Relaxed point defects in Ba2ZrO4 (I4/mmm)

Each is one defect in a periodic cell, named by the atoms that it adds and removes. Nearby atoms may have rearranged, and its site needn't be the most stable one. Unless it was free, the lattice is the bulk crystal's, which may come from another functional.

One interstitial H atom (Ba10HO20Zr5, net moment 1 μB), relaxed in r2SCAN with the lattice free:
36
Lattice="-4.2031 8.3932 0.0254 2.1049 6.2761 -6.7787 -8.4056 16.7459 -13.5442" pbc="T T T"
Ba -8.443 24.978 -18.242
H -8.421 21.639 -16.054
O -8.461 20.676 -15.708
O -8.361 25.333 -15.653
Ba -6.274 18.815 -15.555
O -8.404 22.999 -13.676
O -6.292 16.719 -13.643
Zr -4.199 16.71 -13.597
O -6.332 20.929 -13.643
O -8.423 18.838 -13.497
O -10.492 20.956 -13.535
Zr -12.6 25.135 -13.519
Zr -8.41 20.919 -13.401
Ba -6.326 14.674 -11.551
O -8.208 16.726 -11.454
O -4.232 16.675 -11.463
Ba -6.254 18.797 -11.541
O -8.349 20.985 -11.393
O -2.078 10.463 -8.902
O -6.265 14.649 -8.885
O -2.122 14.694 -8.881
Ba -4.214 12.561 -8.76
Ba -8.327 16.817 -8.788
Ba -4.213 16.703 -8.747
O -2.065 8.358 -6.784
O -4.192 10.429 -6.8
Zr -2.07 10.447 -6.768
O -2.127 12.557 -6.759
Zr -6.336 14.652 -6.758
O -6.296 12.556 -6.702
O -4.206 14.638 -6.684
Ba -4.2 12.512 -4.881
Ba -4.184 8.396 -4.776
O -2.294 6.326 -4.691
O -2.125 10.452 -4.656
Ba -2.201 6.316 -2.025

One interstitial F atom (Ba20FO40Zr10, net moment 1 μB), relaxed in r2SCAN with the lattice free:
71
Lattice="-8.402 4.2092 -0.022 -12.6046 -4.2124 -0.0331 -16.7685 8.4185 13.4756" pbc="T T T"
O -18.965 -0.002 0.024
Zr -16.816 -0.003 -0.029
Zr -4.225 -0.016 -0.001
O -4.216 2.098 0.003
O -2.109 -0.011 0.111
Ba -18.864 2.16 1.941
Ba -14.726 -2.024 1.985
O -20.583 0.014 1.991
Ba -10.547 2.006 1.986
Ba -6.29 2.028 1.971
Ba -14.72 2.109 1.956
O -12.921 4.162 2.032
O -16.804 0.003 2.062
O -12.643 -0.022 2.053
O -8.403 -0.01 2.06
F -10.289 4.199 3.223
O -18.888 2.123 4.611
O -14.687 2.052 4.617
O -23.146 2.406 4.635
O -14.681 6.325 4.599
Ba -16.778 0.008 4.737
O -10.496 1.767 4.659
Ba -21.004 4.198 4.729
Ba -16.799 4.193 4.736
Ba -12.539 4.2 4.674
Ba -20.903 -0.011 4.751
O -10.468 4.201 6.598
Zr -23.092 2.112 6.685
O -20.987 2.076 6.702
Zr -18.88 2.101 6.736
O -16.784 2.097 6.734
O -27.267 4.193 6.706
O -14.691 4.204 6.702
Zr -23.08 6.311 6.71
O -20.983 6.32 6.709
Zr -18.884 6.287 6.688
O -16.781 6.319 6.705
Zr -14.671 6.292 6.715
O -12.583 6.293 6.749
O -23.08 4.222 6.84
O -18.88 4.179 6.853
Ba -25.215 4.201 8.673
Ba -20.995 4.197 8.685
Ba -16.764 4.212 8.695
Ba -20.964 8.401 8.674
Ba -16.799 8.406 8.672
O -23.09 2.043 8.827
O -27.304 6.233 8.831
O -14.7 6.286 8.843
O -23.088 6.382 8.843
O -18.894 6.368 8.826
O -25.301 4.163 11.348
O -29.381 8.43 11.299
O -25.267 8.405 11.303
O -20.921 8.432 11.345
O -16.774 8.403 11.327
Ba -31.543 6.317 11.419
Ba -27.268 6.327 11.429
Ba -18.93 6.269 11.442
Ba -23.054 10.496 11.436
Ba -23.078 6.32 11.454
O -23.106 8.414 13.314
Zr -16.823 8.411 13.341
O -29.44 6.295 13.396
O -25.201 6.306 13.427
O -31.51 8.43 13.374
Zr -29.397 8.399 13.413
O -27.304 8.383 13.431
Zr -25.188 8.419 13.41
O -29.388 10.508 13.417
O -25.223 10.524 13.427

One interstitial N atom (Ba20NO40Zr10, net moment 1 μB), relaxed in r2SCAN with the lattice free:
71
Lattice="-8.4039 4.2128 0.0007 -12.6057 -4.2125 -0.0005 -16.8079 8.4276 13.5028" pbc="T T T"
O -10.502 0.002 0.007
O -2.1 0.016 0.018
Ba -10.503 2.118 1.9
Ba -14.714 -2.11 1.975
Ba -18.901 2.13 1.976
Ba -14.696 2.116 1.964
Ba -6.307 2.126 1.966
O -16.807 0.012 2.102
O -12.655 -0.028 2.098
O -8.34 -0.003 2.088
O -20.94 0.068 2.093
O -12.681 4.257 2.086
O -10.517 1.408 4.513
N -10.488 2.76 4.546
O -14.766 2.106 4.612
O -14.644 6.348 4.615
O -23.126 2.12 4.66
O -18.89 2.129 4.656
Ba -16.72 4.105 4.743
Ba -12.668 4.349 4.745
Ba -16.807 0.013 4.768
Ba -20.915 0.122 4.755
Ba -21.122 4.115 4.755
O -20.984 6.318 6.623
O -16.828 6.322 6.623
Zr -14.684 2.107 6.737
O -27.315 4.223 6.745
O -23.112 4.235 6.743
O -14.7 4.226 6.727
Zr -14.724 6.345 6.738
O -25.226 2.133 6.79
Zr -23.122 2.1 6.802
O -21.008 2.126 6.76
Zr -18.896 2.14 6.793
O -16.791 2.114 6.784
Zr -18.906 6.326 6.763
O -18.894 4.2 6.913
O -10.516 4.267 6.941
Ba -29.402 4.229 8.743
Ba -25.209 4.23 8.735
Ba -21.023 4.221 8.743
Ba -16.787 4.234 8.73
Ba -21.022 8.427 8.733
O -14.797 6.318 8.848
O -23.023 6.352 8.848
O -18.905 6.36 8.836
O -23.102 2.248 8.902
O -27.313 6.237 8.896
O -25.207 4.233 11.367
O -25.241 8.446 11.361
O -20.976 8.44 11.362
O -16.823 8.42 11.372
O -29.398 8.47 11.373
Ba -31.52 6.338 11.507
Ba -27.303 6.333 11.506
Ba -23.099 6.322 11.501
Ba -18.907 6.337 11.491
Ba -23.119 10.558 11.5
O -23.11 8.441 13.422
Zr -29.406 4.237 13.487
O -33.614 6.338 13.477
O -29.415 6.336 13.457
O -25.206 6.334 13.482
O -35.711 8.441 13.463
Zr -33.613 8.442 13.488
O -31.514 8.442 13.471
Zr -29.416 8.433 13.487
Zr -25.204 8.436 13.48
Zr -21.016 8.447 13.482
O -29.402 10.548 13.501
O -25.22 10.548 13.499

One interstitial C atom (Ba20CO40Zr10, net moment 2 μB), relaxed in r2SCAN with the lattice free:
71
Lattice="-8.3953 4.2072 -0.028 -12.5932 -4.2078 -0.0418 -16.7454 8.414 13.5315" pbc="T T T"
Zr -16.716 0.044 -0.051
Ba -14.695 -2.204 1.945
Ba -18.799 2.12 1.928
O -16.888 0.039 2.04
O -20.935 0.057 2.021
Ba -10.397 2.171 1.952
Ba -6.234 2.176 1.964
Ba -14.69 2.306 1.95
O -12.56 4.227 2.04
O -8.35 0.072 2.071
C -12.615 0.06 2.18
O -13.741 0.048 2.821
O -23.045 1.935 4.627
O -18.735 2.171 4.625
O -14.577 6.328 4.617
Ba -20.892 0.058 4.722
Ba -16.609 0.055 4.685
O -10.365 2.183 4.666
O -14.685 2.341 4.664
Ba -16.686 4.269 4.744
Ba -12.499 4.24 4.755
Ba -20.76 4.259 4.945
O -22.962 4.255 6.641
Zr -22.983 2.134 6.708
Zr -18.747 2.127 6.746
O -25.074 2.156 6.726
O -20.869 2.151 6.718
Zr -14.588 2.172 6.745
O -27.156 4.254 6.676
O -20.871 6.358 6.731
O -16.669 6.377 6.75
Zr -14.569 6.368 6.737
O -16.674 2.137 6.798
O -18.733 4.254 6.785
O -14.574 4.272 6.825
Zr -18.753 6.381 6.768
O -10.37 4.248 6.859
Ba -25.058 4.236 8.699
Ba -29.245 4.267 8.692
Ba -20.888 4.25 8.706
Ba -16.68 4.271 8.732
Ba -20.891 8.467 8.715
O -22.993 2.198 8.841
O -27.202 6.314 8.838
O -22.973 6.336 8.851
O -18.779 6.336 8.878
O -14.589 6.406 8.875
O -29.311 4.22 11.333
O -29.299 8.453 11.27
O -25.084 4.276 11.369
Ba -31.418 6.33 11.446
O -25.111 8.441 11.363
O -20.876 8.515 11.357
Ba -27.131 6.312 11.464
Ba -23.035 6.38 11.477
Ba -18.744 6.401 11.487
Ba -22.971 10.586 11.493
Zr -29.286 8.462 13.287
O -29.283 6.361 13.398
O -35.584 8.458 13.398
O -29.3 10.564 13.375
Zr -29.273 4.267 13.45
O -33.477 6.355 13.461
O -25.089 6.366 13.502
Zr -20.899 8.448 13.468
O -18.795 8.446 13.495
O -31.372 8.461 13.457
O -27.214 8.474 13.489
Zr -25.103 8.48 13.477
O -23.001 8.483 13.46
O -25.094 10.571 13.476

One interstitial B atom (BBa20O40Zr10, net moment 1 μB), relaxed in r2SCAN with the lattice free:
71
Lattice="4.2051 8.4053 -0.0109 -12.6153 -4.2027 0.0389 -8.4535 -16.8067 13.6515" pbc="T T T"
O 0.065 6.292 0.054
Ba -1.912 -2.115 1.713
Ba -10.463 -2.099 2.018
Ba -6.266 2.107 2.002
Ba -2.06 2.066 1.991
O -8.352 -4.242 2.138
O -12.517 -4.149 2.1
Ba -6.166 -2.101 2.055
O -8.28 -0.028 2.103
O -4.277 0.186 2.079
O -0.02 3.961 2.071
O -3.257 -2.109 3.86
B -2.159 -2.091 4.54
O -6.329 -6.335 4.723
O -10.501 -2.121 4.726
O -6.427 -2.117 4.731
Ba -12.535 -8.448 4.836
O -10.529 -6.29 4.755
Ba -4.314 -4.349 4.812
Ba -12.519 -4.19 4.835
Ba -8.396 -4.187 4.833
Ba -4.305 0.14 4.82
O -10.512 -8.405 6.845
O -4.203 -6.315 6.824
O -6.307 -4.222 6.838
Zr -6.276 -2.117 6.836
Zr -14.696 -10.489 6.862
O -12.614 -10.515 6.899
O -14.702 -8.385 6.853
O -6.307 -8.435 6.885
Zr -10.52 -6.29 6.89
O -8.411 -6.302 6.866
Zr -6.313 -6.337 6.855
O -10.508 -4.196 6.87
O -4.196 -2.114 6.884
O -12.619 -6.295 6.973
Zr -2.082 -2.108 7.07
Ba -12.589 -12.601 8.861
Ba -16.754 -12.542 8.899
Ba -12.547 -8.479 8.889
Ba -8.447 -8.388 8.881
Ba -4.234 -4.242 8.862
O -14.745 -10.495 8.984
O -10.538 -10.499 8.977
O -10.462 -6.323 8.994
O -6.28 -6.302 8.968
O -6.383 -10.539 9.098
O -16.828 -16.868 11.516
O -16.794 -12.633 11.502
O -12.6 -12.576 11.51
O -8.424 -12.57 11.505
O -8.387 -8.428 11.503
Ba -10.513 -14.714 11.645
Ba -14.691 -14.698 11.659
Ba -14.666 -10.496 11.655
Ba -10.475 -10.54 11.652
Ba -6.303 -10.519 11.655
O -8.375 -14.722 13.511
Zr -16.761 -16.849 13.638
O -14.691 -16.835 13.579
Zr -12.609 -16.794 13.648
O -10.487 -16.81 13.629
O -16.739 -14.718 13.6
O -12.593 -14.7 13.569
Zr -16.769 -12.587 13.617
O -14.685 -12.591 13.633
O -10.495 -12.618 13.627
Zr -8.403 -12.638 13.642
O -16.778 -18.924 13.667
O -18.895 -16.828 13.663
Zr -12.585 -12.608 13.657
